Relaxed surfaces of ReTa7IrNb7O40 (P1)

Miller indices refer to the conventional cell with roughly a = 8.9 Å, b = 9.0 Å, c = 12.1 Å, alpha = 89.9°, beta = 89.4°, gamma = 102.8°. A slab's termination, or an adsorbate's site, needn't be the most stable one. Unless it was free, the lattice is the bulk crystal's, which may come from another functional.

A (001) slab (1 Ir, 7 Nb, 40 O, 1 Re and 7 Ta atoms), relaxed in r2SCAN with the first 24 atoms held:
56
Lattice="9.1361 0 0 -2.0171 8.9103 0 0 0 28.447" pbc="T T F"
Nb 2.453 1.67 11.837
Nb 6.026 6.145 11.836
O 7.29 1.5 12.15
O 1.691 5.959 12.163
O 6.082 4.24 12.519
O 4.338 1.824 12.612
O 0.485 8.715 12.614
O -1.269 6.296 12.71
Ta 5.99 2.483 13.035
Ta 0.393 6.949 13.121
O 1.734 2.326 13.521
O 5.247 6.738 13.516
O 6.218 2.384 14.868
O 0.714 6.783 14.894
Ta 1.387 2.563 15.358
Ta 4.966 7.046 15.355
O -0.32 2.065 15.773
O 1.6 4.304 15.771
O 3.317 6.472 15.794
O 5.094 8.824 15.753
O 2.582 1.578 16.388
O 6.191 6.091 16.379
Ir 1.528 6.119 16.545
Nb 6.943 1.793 16.61
O 4.304 0.227 7.597
O 7.894 4.723 7.597
Ta -0.918 4.363 9.247
Ta 2.618 8.79 9.248
O 8.043 2.476 9.537
O 2.481 6.91 9.544
O 0.894 4.8 9.649
O 6.444 0.363 9.652
O 3.414 0.858 10.329
O 7.027 5.372 10.332
Nb 8.057 0.851 10.564
Nb 2.481 5.303 10.609
O 0.765 1.269 11.056
O 2.7 3.452 11.123
O 4.338 5.722 11.061
O 6.256 7.921 11.111
O -0.267 5.697 17.255
O 1.528 7.957 17.27
O 5.294 1.277 17.466
O 7.07 3.511 17.478
Nb 3.453 0.738 17.804
Nb 7.199 5.427 17.797
O 8.045 0.907 18.037
O 2.444 5.377 18.186
O 3.455 2.767 18.83
O 5.217 4.997 18.827
O 1.944 0.496 18.986
O 7.117 6.954 18.978
Re 3.585 4.476 19.156
Ta -1.923 8.875 19.183
O 8.76 0.332 20.797
O 3.234 4.755 20.787
